Relaxed point defects in Nd2Ir2O7 (Fd-3m)

Each is one defect in a periodic cell, named by the atoms that it adds and removes. Nearby atoms may have rearranged, and its site needn't be the most stable one. Unless it was free, the lattice is the bulk crystal's, which may come from another functional.

One O vacancy (Ir16Nd16O55), relaxed in PBEsol:
87
Lattice="0 10.3353 0 -10.3353 0 0 0 0 10.3353" pbc="T T T"
Nd -2.58 2.58 0.003
Ir -5.18 5.143 0.015
Ir -2.581 7.734 0.001
Nd -7.746 7.775 0.02
Ir -7.712 2.447 0.136
O -1.284 9.024 0.837
O -6.406 3.771 0.912
O -3.904 1.292 1.292
O -0.853 1.292 1.292
O -9.051 3.377 1.289
O -3.847 4.338 1.283
O -9.039 6.46 1.292
O -6.027 6.46 1.292
O -1.737 6.46 1.292
O -3.847 8.581 1.301
O -9.051 9.543 1.295
O -1.284 3.895 1.747
O -6.406 9.148 1.672
Ir -7.712 0.136 2.447
Nd -2.58 0.003 2.58
Nd -5.104 2.629 2.629
Ir -0.008 2.588 2.588
Nd -7.746 5.144 2.564
Ir -2.581 5.185 2.583
Nd -10.305 7.761 2.603
Ir -5.18 7.776 2.569
O -9.051 1.289 3.377
O -3.906 6.464 3.423
O -6.406 0.912 3.771
O -1.284 1.747 3.895
O -9.494 3.874 3.874
O -6.462 3.891 3.891
O -3.424 3.891 3.891
O -1.297 6.021 3.884
O -6.478 6.931 3.855
O -8.582 9.047 3.872
O -1.294 9.047 3.872
O -4.33 9.055 3.864
O -3.847 1.283 4.338
O -9.031 6.444 4.322
Ir -5.18 0.015 5.143
Nd -7.746 2.564 5.144
Ir -2.581 2.583 5.185
Nd -5.189 5.184 5.184
Ir 0 5.169 5.169
Ir -7.758 7.762 5.157
Nd -2.593 7.759 5.161
Nd -10.305 10.316 5.158
O -1.297 3.884 6.021
O -6.478 9.064 5.988
O -9.031 4.322 6.444
O -9.039 1.292 6.46
O -6.027 1.292 6.46
O -1.737 1.292 6.46
O -3.906 3.423 6.464
O -6.922 6.46 6.46
O -3.869 6.46 6.46
O -0.84 6.46 6.46
O -9.031 8.597 6.475
O -3.906 9.496 6.455
O -6.478 3.855 6.931
O -1.297 9.035 6.898
Ir -2.581 0.001 7.734
Nd -5.189 7.735 7.735
Nd -7.746 0.02 7.775
Nd -10.305 2.603 7.761
Ir -5.18 2.569 7.776
Ir -7.758 5.157 7.762
Nd -2.593 5.161 7.759
Ir 0 7.75 7.75
O -3.847 1.301 8.581
O -9.031 6.475 8.597
O -1.284 0.837 9.024
O -8.582 3.872 9.047
O -1.294 3.872 9.047
O -1.297 6.898 9.035
O -9.494 9.045 9.045
O -6.462 9.028 9.028
O -3.424 9.028 9.028
O -6.406 1.672 9.148
O -4.33 3.864 9.055
O -6.478 5.988 9.064
O -9.051 1.295 9.543
O -3.906 6.455 9.496
Nd -10.305 5.158 10.316
Nd -5.104 10.29 10.29
Ir -0.008 10.332 10.332
